Relaxed structures: R-3m PtCoO2(01-12) on C2/c BiO2(11-1)

5 cells of PtCoO2(01-12) on 2 of BiO2(11-1), with [2-201] along [1-10]; the film is strained by +4.6% and −1.4% in the plane and −0.8% along its normal. The learned potential PET-MAD placed the film on the substrate, for up to three pairs of terminations. DFT then relaxed up to 6 Å on each side of the interface, with the rest of the substrate held and the rest of the film rigid, and the same atoms of each slab alone.

The strained slab of R-3m PtCoO2(01-12) alone (25 Co, 50 O and 25 Pt atoms), relaxed in r2SCAN+rVV10:
100
Lattice="6.6965 0 0 0.5475 13.3417 0 0 0 24" pbc="T T F"
O 3.021 1.395 6.883
O 1.791 4.063 6.883
O 0.562 6.732 6.883
O 6.028 9.4 6.884
O 4.798 12.069 6.883
Co 1.461 2.288 7.385
Co 0.231 4.957 7.385
Co 5.698 7.624 7.385
Co 4.468 10.293 7.385
Co 3.238 12.961 7.385
Pt 4.699 2.226 7.451
Pt 3.468 4.894 7.451
Pt 2.239 7.562 7.451
Pt 1.009 10.231 7.451
Pt 6.476 12.899 7.451
O 0.997 0.446 7.844
O 6.464 3.114 7.844
O 5.233 5.782 7.844
O 4.004 8.451 7.844
O 2.774 11.119 7.844
O 1.829 2.456 9.192
O 0.6 5.124 9.192
O 6.066 7.793 9.192
O 4.836 10.461 9.192
O 3.607 13.129 9.192
Co 1.431 0.647 9.668
Pt 4.776 0.643 9.717
Co 0.201 3.315 9.668
Pt 3.547 3.312 9.717
Pt 2.316 5.98 9.717
Co 5.667 5.984 9.668
Pt 1.087 8.649 9.717
Co 4.438 8.652 9.668
Co 3.208 11.32 9.668
Pt 6.553 11.317 9.717
O 6.502 1.507 10.194
O 5.272 4.175 10.193
O 4.042 6.843 10.194
O 2.812 9.512 10.193
O 1.582 12.18 10.193
O 1.897 0.862 11.496
O 0.667 3.531 11.496
O 6.134 6.199 11.496
O 4.904 8.867 11.496
O 3.674 11.536 11.496
Co 0.274 1.724 12.002
Pt 3.621 1.724 12.001
Pt 2.391 4.393 12.001
Co 5.74 4.392 12.002
Pt 1.161 7.061 12.001
Co 4.51 7.061 12.002
Co 3.281 9.729 12.002
Pt 6.628 9.729 12.001
Co 2.051 12.397 12.002
Pt 5.398 12.398 12.001
O 5.35 2.588 12.505
O 4.12 5.257 12.505
O 2.89 7.925 12.505
O 1.66 10.593 12.505
O 7.127 13.262 12.505
O 0.744 1.942 13.804
O 6.211 4.611 13.804
O 4.981 7.279 13.804
O 3.751 9.947 13.804
O 2.521 12.616 13.804
Co 0.358 0.141 14.325
Pt 3.702 0.14 14.278
Pt 2.472 2.808 14.278
Co 5.824 2.809 14.325
Pt 1.242 5.477 14.278
Co 4.595 5.477 14.325
Co 3.365 8.146 14.325
Pt 6.709 8.145 14.278
Co 2.135 10.814 14.325
Pt 5.479 10.813 14.278
O 5.431 1.004 14.803
O 4.201 3.673 14.803
O 2.971 6.341 14.803
O 1.742 9.01 14.803
O 0.512 11.678 14.803
O 0.802 0.348 16.161
O 6.269 3.017 16.161
O 5.039 5.685 16.161
O 3.81 8.354 16.161
O 2.58 11.022 16.161
Pt 2.562 1.236 16.544
Pt 1.332 3.904 16.544
Pt 6.799 6.572 16.544
Pt 5.569 9.241 16.544
Pt 4.339 11.909 16.544
Co 5.805 1.175 16.601
Co 4.575 3.844 16.601
Co 3.345 6.512 16.601
Co 2.115 9.18 16.601
Co 0.886 11.849 16.601
O 4.24 2.067 17.09
O 3.01 4.736 17.09
O 1.78 7.404 17.09
O 0.551 10.072 17.09
O 6.017 12.741 17.09
